Relaxed crystal structures

W2S5 (R-3m), relaxed in r2SCAN+rVV10:
{"group": "R-3m", "cell": {"a": 3.132, "c": 46.104}, "sites": [["W", "6c", 0, 0, 0.4313], ["S", "3a", 0, 0, 0], ["S", "6c", 0, 0, 0.2012], ["S", "6c", 0, 0, 0.2694]]}

W2S5 (P3), relaxed in r2SCAN+rVV10:
{"group": "P3", "cell": {"a": 6.358, "c": 22.777}, "sites": [["W", "1c", "2/3", "1/3", 0.2253], ["W", "3d", 0.1663, 0.3335, 0.2252], ["S", "1b", "1/3", "2/3", 0.157], ["S", "3d", 0.3338, 0.1678, 0.1567], ["S", "1b", "1/3", "2/3", 0.2938], ["S", "3d", 0.3332, 0.167, 0.2937], ["W", "1b", "1/3", "2/3", 0.4992], ["W", "3d", 0.3333, 0.1667, 0.4992], ["S", "1c", "2/3", "1/3", 0.4307], ["S", "3d", 0.1667, 0.3333, 0.4307], ["S", "1c", "2/3", "1/3", 0.5677], ["S", "3d", 0.1667, 0.3333, 0.5677], ["W", "1c", "2/3", "1/3", 0.7735], ["W", "3d", 0.1673, 0.3336, 0.7731], ["S", "1b", "1/3", "2/3", 0.7045], ["S", "3d", 0.3338, 0.1665, 0.7048], ["S", "1b", "1/3", "2/3", 0.8413], ["S", "3d", 0.3325, 0.1652, 0.8418], ["S", "3d", 0.6642, 0.7763, 0.0193], ["S", "3d", 1.0025, 0.557, 0.9808]]}

W2S5 (P1), relaxed in r2SCAN+rVV10:
{"group": "P1", "cell": {"a": 5.492, "b": 6.35, "c": 23.323, "alpha": 89.3, "beta": 88.33, "gamma": 89.92}, "sites": [["W", "1a", 0, 0, 0.231], ["W", "1a", -0.0001, 0.4994, 0.2313], ["W", "1a", 0.5, 0.25, 0.2309], ["W", "1a", 0.4995, 0.7503, 0.2314], ["W", "1a", 0.3, -0.0122, 0.4991], ["W", "1a", 0.3, 0.4878, 0.4991], ["W", "1a", 0.8, 0.2378, 0.4991], ["W", "1a", 0.8, 0.7378, 0.4991], ["W", "1a", -0.0666, -0.0242, 0.767], ["W", "1a", -0.0662, 0.4762, 0.767], ["W", "1a", 0.4335, 0.2259, 0.767], ["W", "1a", 0.4342, 0.7251, 0.7669], ["S", "1a", 0.3419, 0.0027, 0.1639], ["S", "1a", 0.3413, 0.5043, 0.1644], ["S", "1a", 0.842, 0.2533, 0.1639], ["S", "1a", 0.8407, 0.7518, 0.1646], ["S", "1a", 0.3248, -0.0023, 0.2981], ["S", "1a", 0.3252, 0.4967, 0.2982], ["S", "1a", 0.8247, 0.2465, 0.2981], ["S", "1a", 0.8253, 0.7471, 0.2982], ["S", "1a", -0.0251, -0.0093, 0.4321], ["S", "1a", -0.0251, 0.4907, 0.4321], ["S", "1a", 0.4749, 0.2407, 0.4321], ["S", "1a", 0.4749, 0.7407, 0.4321], ["S", "1a", -0.0417, -0.0153, 0.5661], ["S", "1a", -0.0417, 0.4847, 0.5661], ["S", "1a", 0.4583, 0.2347, 0.5661], ["S", "1a", 0.4584, 0.7347, 0.5661], ["S", "1a", 0.2754, -0.0214, 0.7], ["S", "1a", 0.2752, 0.4787, 0.7], ["S", "1a", 0.7754, 0.2291, 0.7], ["S", "1a", 0.7757, 0.729, 0.7], ["S", "1a", 0.2595, -0.0283, 0.8336], ["S", "1a", 0.2587, 0.4728, 0.8342], ["S", "1a", 0.7584, 0.2235, 0.8338], ["S", "1a", 0.7588, 0.7231, 0.8343], ["S", "1a", 0.0132, 0.1203, 0.9661], ["S", "1a", 0.3869, 0.1323, 0.964], ["S", "1a", 0.4529, 0.3191, 0.0339], ["S", "1a", 0.5172, 0.6112, 1.0007], ["S", "1a", -0.0987, 0.6346, 1.005], ["S", "1a", -0.0643, 0.9295, 0.0365]]}

W2S5 (Amm2), relaxed in r2SCAN+rVV10:
{"group": "Amm2", "cell": {"a": 3.165, "b": 11.501, "c": 15.39}, "sites": [["W", "2a", 0, 0, 0.1], ["W", "2b", 0.5, 0, 0.2654], ["W", "2a", 0, 0, 0.4459], ["W", "2b", 0.5, 0, 0.6164], ["S", "4e", 0.5, 0.0902, 0.9995], ["S", "4d", 0, 0.1417, 0.2075], ["S", "4e", 0.5, 0.1353, 0.3852], ["S", "4d", 0, 0.1383, 0.5641], ["S", "4e", 0.5, 0.0873, 0.7593]]}

W2S5 (C2/c), relaxed in r2SCAN+rVV10:
{"group": "C2/c", "cell": {"a": 14.219, "b": 6.044, "c": 6.354, "beta": 104.48}, "sites": [["W", "8f", 0.1524, 0.2722, 0.3499], ["S", "4e", 0, 0.0887, 0.25], ["S", "8f", 0.1031, 0.5886, 0.4614], ["S", "8f", 0.3054, 0.4008, 0.3183]]}

W2S5 (P1), relaxed in r2SCAN+rVV10:
{"group": "P1", "cell": {"a": 5.49, "b": 6.339, "c": 32.17, "alpha": 89.89, "beta": 94.67, "gamma": 90.03}, "sites": [["W", "1a", 0, 0, 0.2106], ["W", "1a", 0.0006, 0.5007, 0.2108], ["W", "1a", 0.4995, 0.2502, 0.2107], ["W", "1a", 0.5004, 0.75, 0.2106], ["W", "1a", 0.4264, -0.0015, 0.4056], ["W", "1a", 0.4264, 0.4985, 0.4056], ["W", "1a", 0.9264, 0.2485, 0.4056], ["W", "1a", 0.9264, 0.7485, 0.4056], ["W", "1a", 0.1861, -0.0034, 0.6004], ["W", "1a", 0.1861, 0.4966, 0.6004], ["W", "1a", 0.6861, 0.2466, 0.6004], ["W", "1a", 0.6861, 0.7466, 0.6004], ["W", "1a", 0.6124, -0.0051, 0.7954], ["W", "1a", 0.6124, 0.4954, 0.7955], ["W", "1a", 1.113, 0.2448, 0.7953], ["W", "1a", 1.1119, 0.7445, 0.7952], ["S", "1a", 0.3103, 0.0003, 0.1618], ["S", "1a", 0.31, 0.5006, 0.1618], ["S", "1a", 0.81, 0.2519, 0.1623], ["S", "1a", 0.8106, 0.7499, 0.1618], ["S", "1a", 0.3565, -0.0005, 0.2594], ["S", "1a", 0.3571, 0.4999, 0.2595], ["S", "1a", 0.8566, 0.2496, 0.2595], ["S", "1a", 0.8566, 0.7501, 0.2595], ["S", "1a", 0.0698, -0.0011, 0.3568], ["S", "1a", 0.0698, 0.4989, 0.3568], ["S", "1a", 0.5698, 0.2489, 0.3568], ["S", "1a", 0.5698, 0.7489, 0.3568], ["S", "1a", 0.1163, -0.002, 0.4543], ["S", "1a", 0.1163, 0.498, 0.4543], ["S", "1a", 0.6164, 0.248, 0.4543], ["S", "1a", 0.6163, 0.748, 0.4543], ["S", "1a", 0.4961, -0.0029, 0.5517], ["S", "1a", 0.4961, 0.4971, 0.5517], ["S", "1a", 0.9962, 0.2471, 0.5517], ["S", "1a", 0.9962, 0.7471, 0.5517], ["S", "1a", 0.5427, -0.0038, 0.6492], ["S", "1a", 0.5427, 0.4962, 0.6492], ["S", "1a", 1.0426, 0.2462, 0.6492], ["S", "1a", 1.0427, 0.7462, 0.6492], ["S", "1a", 0.2561, -0.0048, 0.7465], ["S", "1a", 0.2563, 0.495, 0.7466], ["S", "1a", 0.7559, 0.2456, 0.7467], ["S", "1a", 0.7551, 0.7455, 0.7466], ["S", "1a", 0.3012, -0.0071, 0.8439], ["S", "1a", 0.3017, 0.4949, 0.8441], ["S", "1a", 0.8036, 0.245, 0.844], ["S", "1a", 0.8029, 0.745, 0.8442], ["S", "1a", 0.6626, 0.0893, 0.0684], ["S", "1a", 0.5666, 0.1859, 0.9342], ["S", "1a", 0.9931, 0.5138, -0.0241], ["S", "1a", 0.5566, 0.8908, 0.0199], ["S", "1a", 0.9966, 0.5002, 0.04], ["S", "1a", 0.6399, 0.4966, 0.95], ["S", "1a", 0.0119, 1.1923, 0.06], ["S", "1a", 0.3449, 1.0603, 0.9761]]}

W2S5 (P1), relaxed in r2SCAN+rVV10:
{"group": "P1", "cell": {"a": 5.488, "b": 6.34, "c": 39.685, "alpha": 87.7, "beta": 90, "gamma": 90.05}, "sites": [["W", "1a", 0, 0, 0.1862], ["W", "1a", 0.001, 0.5003, 0.1861], ["W", "1a", 0.5009, 0.2501, 0.186], ["W", "1a", 0.5008, 0.7495, 0.186], ["W", "1a", 0.3343, -0.0397, 0.3437], ["W", "1a", 0.3343, 0.4603, 0.3437], ["W", "1a", 0.8343, 0.2103, 0.3437], ["W", "1a", 0.8343, 0.7103, 0.3437], ["W", "1a", 0.0013, -0.0794, 0.5012], ["W", "1a", 0.0013, 0.4206, 0.5012], ["W", "1a", 0.5013, 0.1706, 0.5012], ["W", "1a", 0.5013, 0.6706, 0.5012], ["W", "1a", 0.335, -0.1189, 0.6588], ["W", "1a", 0.335, 0.3811, 0.6588], ["W", "1a", 0.835, 0.1311, 0.6588], ["W", "1a", 0.835, 0.6311, 0.6588], ["W", "1a", 0.0022, -0.1586, 0.8164], ["W", "1a", 0.0021, 0.3408, 0.8165], ["W", "1a", 0.5023, 0.0916, 0.8164], ["W", "1a", 0.5012, 0.5914, 0.8163], ["S", "1a", 0.3325, 0.0092, 0.1469], ["S", "1a", 0.334, 0.5096, 0.1465], ["S", "1a", 0.8353, 0.2604, 0.1468], ["S", "1a", 0.8342, 0.7601, 0.1465], ["S", "1a", 0.3343, -0.0101, 0.2255], ["S", "1a", 0.3344, 0.4899, 0.2255], ["S", "1a", 0.8339, 0.2405, 0.2255], ["S", "1a", 0.8336, 0.74, 0.2255], ["S", "1a", 0.0009, -0.0297, 0.3043], ["S", "1a", 0.001, 0.4703, 0.3043], ["S", "1a", 0.5009, 0.2203, 0.3043], ["S", "1a", 0.5009, 0.7203, 0.3043], ["S", "1a", 0.0009, -0.0495, 0.3831], ["S", "1a", 0.0009, 0.4505, 0.3831], ["S", "1a", 0.501, 0.2005, 0.3831], ["S", "1a", 0.501, 0.7005, 0.3831], ["S", "1a", 0.3346, -0.0695, 0.4618], ["S", "1a", 0.3346, 0.4305, 0.4618], ["S", "1a", 0.8346, 0.1805, 0.4618], ["S", "1a", 0.8346, 0.6805, 0.4618], ["S", "1a", 0.3346, -0.0893, 0.5407], ["S", "1a", 0.3346, 0.4107, 0.5407], ["S", "1a", 0.8346, 0.1607, 0.5407], ["S", "1a", 0.8346, 0.6607, 0.5407], ["S", "1a", 0.0016, -0.109, 0.6194], ["S", "1a", 0.0016, 0.391, 0.6194], ["S", "1a", 0.5016, 0.141, 0.6194], ["S", "1a", 0.5016, 0.641, 0.6194], ["S", "1a", 0.0016, -0.1287, 0.6982], ["S", "1a", 0.0016, 0.3712, 0.6982], ["S", "1a", 0.5016, 0.1213, 0.6982], ["S", "1a", 0.5016, 0.6213, 0.6982], ["S", "1a", 0.3351, -0.1484, 0.7769], ["S", "1a", 0.3349, 0.3511, 0.7769], ["S", "1a", 0.8356, 0.101, 0.777], ["S", "1a", 0.8355, 0.601, 0.777], ["S", "1a", 0.3365, -0.168, 0.8557], ["S", "1a", 0.3355, 0.3316, 0.8559], ["S", "1a", 0.8353, 0.0811, 0.856], ["S", "1a", 0.8337, 0.5809, 0.8555], ["S", "1a", 0.5137, 0.1736, 0.0734], ["S", "1a", 0.7729, 0.3234, 0.0441], ["S", "1a", 0.6085, 0.4923, 0.0046], ["S", "1a", 0.6424, 0.3391, 0.9603], ["S", "1a", -0.0084, 0.392, 0.9427], ["S", "1a", 0.0136, 0.7098, 0.929], ["S", "1a", 0.273, 0.8449, 0.9584], ["S", "1a", 0.1086, 0.994, 0.9978], ["S", "1a", 0.1425, 0.8186, 0.0421], ["S", "1a", 0.4917, 0.8625, 0.0598]]}

W2S5 (R3m), relaxed in r2SCAN+rVV10:
{"group": "R3m", "cell": {"a": 6.35, "c": 24.406}, "sites": [["W", "3a", 0, 0, 0.6667], ["W", "9b", 0.1706, 0.8294, -0.0001], ["S", "3a", 0, 0, 0.0616], ["S", "3a", 0, 0, 0.9383], ["S", "9b", 0.5005, 0.4995, 0.0646], ["S", "9b", 0.5009, 0.4991, 0.9353], ["S", "3a", 0, 0, 0.1407], ["S", "3a", 0, 0, 0.8593]]}

W2S5 (Amm2), relaxed in r2SCAN+rVV10:
{"group": "Amm2", "cell": {"a": 9.492, "b": 11.739, "c": 15.226}, "sites": [["W", "2b", 0.5, 0, 0.1], ["W", "4c", 0.1579, 0, 0.0943], ["W", "2a", 0, 0, 0.2728], ["W", "4c", 0.3352, 0, 0.2708], ["W", "2b", 0.5, 0, 0.4537], ["W", "4c", 0.1678, 0, 0.4533], ["W", "2a", 0, 0, 0.6228], ["W", "4c", 0.3273, 0, 0.627], ["S", "4d", 0, 0.1301, 0.0309], ["S", "8f", 0.3314, 0.0888, 0.9996], ["S", "4e", 0.5, 0.1382, 0.2106], ["S", "8f", 0.1673, 0.1343, 0.2127], ["S", "4d", 0, 0.133, 0.3923], ["S", "8f", 0.3344, 0.1327, 0.392], ["S", "4e", 0.5, 0.1342, 0.5762], ["S", "8f", 0.1674, 0.1367, 0.5722], ["S", "4d", 0, 0.0842, 0.77], ["S", "8f", 0.3129, 0.0864, 0.7692]]}

W4S9 (Amm2), no spin, relaxed in r2SCAN+rVV10:
{"group": "Amm2", "cell": {"a": 3.168, "b": 12.224, "c": 26.159}, "sites": [["W", "2a", 0, 0, 0.0584], ["W", "2b", 0.5, 0, 0.1552], ["W", "2a", 0, 0, 0.2606], ["W", "2b", 0.5, 0, 0.3657], ["W", "2a", 0, 0, 0.4707], ["W", "2b", 0.5, 0, 0.5761], ["W", "2a", 0, 0, 0.6823], ["W", "2b", 0.5, 0, 0.7821], ["S", "4e", 0.5, 0.0839, -0.0013], ["S", "4d", 0, 0.1339, 0.1207], ["S", "4e", 0.5, 0.1273, 0.2254], ["S", "4d", 0, 0.1281, 0.3306], ["S", "4e", 0.5, 0.128, 0.4357], ["S", "4d", 0, 0.1278, 0.5408], ["S", "4e", 0.5, 0.1267, 0.6466], ["S", "4d", 0, 0.1303, 0.7523], ["S", "4e", 0.5, 0.0822, 0.8661]]}

W2S5 (P3m1), relaxed in r2SCAN+rVV10:
{"group": "P3m1", "cell": {"a": 3.17, "c": 30.033}, "sites": [["W", "1a", 0, 0, 0], ["W", "1a", 0, 0, 0.3765], ["W", "1b", "1/3", "2/3", 0.5844], ["W", "1c", "2/3", "1/3", 0.7922], ["S", "1a", 0, 0, 0.157], ["S", "1a", 0, 0, 0.2195], ["S", "1a", 0, 0, 0.5324], ["S", "1a", 0, 0, 0.6365], ["S", "1b", "1/3", "2/3", 0.3244], ["S", "1b", "1/3", "2/3", 0.4285], ["S", "1b", "1/3", "2/3", 0.7402], ["S", "1b", "1/3", "2/3", 0.8442], ["S", "1c", "2/3", "1/3", 0.052], ["S", "1c", "2/3", "1/3", 0.948]]}
